Relaxed structures: F-43m ZnS(110) on R-3m Sb2Te2Se(0001)

4 cells of ZnS(110) on 5 of Sb2Te2Se(0001), with [1-10] along [10-10]; the film is strained by −2.3% and −4.2% in the plane and +2.5% along its normal. The learned potential PET-MAD placed the film on the substrate, for up to three pairs of terminations. DFT then relaxed up to 6 Å on each side of the interface, with the rest of the substrate held and the rest of the film rigid, and the same atoms of each slab alone.

The strained slab of F-43m ZnS(110) alone (40 S and 40 Zn atoms), relaxed in r2SCAN+rVV10:
80
Lattice="0 7.273 0 -10.4977 -3.6365 0 0 0 32" pbc="T T F"
S -8.911 -3.078 7.07
S -8.911 0.558 7.07
S -3.662 0.558 7.07
S -3.662 4.195 7.07
Zn -10.034 -1.26 7.676
Zn -4.785 -1.26 7.676
Zn -10.034 2.377 7.676
Zn -4.785 2.377 7.676
Zn -7.804 0.557 9.089
Zn -2.556 0.557 9.089
Zn -7.804 4.193 9.089
Zn -2.556 4.194 9.089
S -6.409 -1.261 9.231
S -6.409 2.375 9.231
S -1.16 2.375 9.232
S -1.16 6.012 9.232
S -9.001 -3.083 11.111
S -9.001 0.554 11.111
S -3.752 0.554 11.111
S -3.752 4.19 11.111
Zn -10.392 -1.264 11.168
Zn -5.143 -1.264 11.168
Zn -10.392 2.372 11.168
Zn -5.143 2.372 11.168
S -6.404 -1.269 13.084
Zn -7.785 0.55 13.084
Zn -2.536 0.55 13.084
S -6.404 2.368 13.084
S -1.155 2.368 13.084
Zn -7.785 4.186 13.084
Zn -2.536 4.186 13.084
S -1.155 6.004 13.084
S -9.028 -3.087 15.029
Zn -10.409 -1.269 15.029
Zn -5.16 -1.269 15.029
S -9.028 0.55 15.029
S -3.779 0.55 15.029
Zn -10.409 2.368 15.029
Zn -5.16 2.368 15.029
S -3.779 4.186 15.029
S -6.404 -1.269 16.975
Zn -7.785 0.55 16.975
Zn -2.536 0.55 16.975
S -6.404 2.368 16.975
S -1.155 2.368 16.975
Zn -7.785 4.186 16.975
Zn -2.536 4.186 16.975
S -1.155 6.004 16.975
S -9.028 -3.087 18.921
Zn -10.409 -1.269 18.921
Zn -5.16 -1.269 18.921
S -9.028 0.55 18.921
S -3.779 0.55 18.921
Zn -10.409 2.368 18.921
Zn -5.16 2.368 18.921
S -3.779 4.186 18.921
Zn -7.769 0.555 20.831
Zn -2.52 0.555 20.831
Zn -7.769 4.192 20.831
Zn -2.52 4.192 20.831
S -6.381 -1.263 20.89
S -6.381 2.374 20.89
S -1.132 2.374 20.89
S -1.132 6.01 20.89
S -9.037 -3.078 22.765
S -9.037 0.559 22.765
S -3.788 0.559 22.765
S -3.788 4.195 22.765
Zn -10.43 -1.26 22.907
Zn -5.181 -1.26 22.907
Zn -10.43 2.377 22.907
Zn -5.181 2.377 22.907
Zn -7.407 0.56 24.311
Zn -2.158 0.56 24.311
Zn -7.407 4.197 24.311
Zn -2.158 4.197 24.311
S -6.293 -1.259 24.916
S -6.293 2.377 24.916
S -1.044 2.377 24.916
S -1.044 6.014 24.916
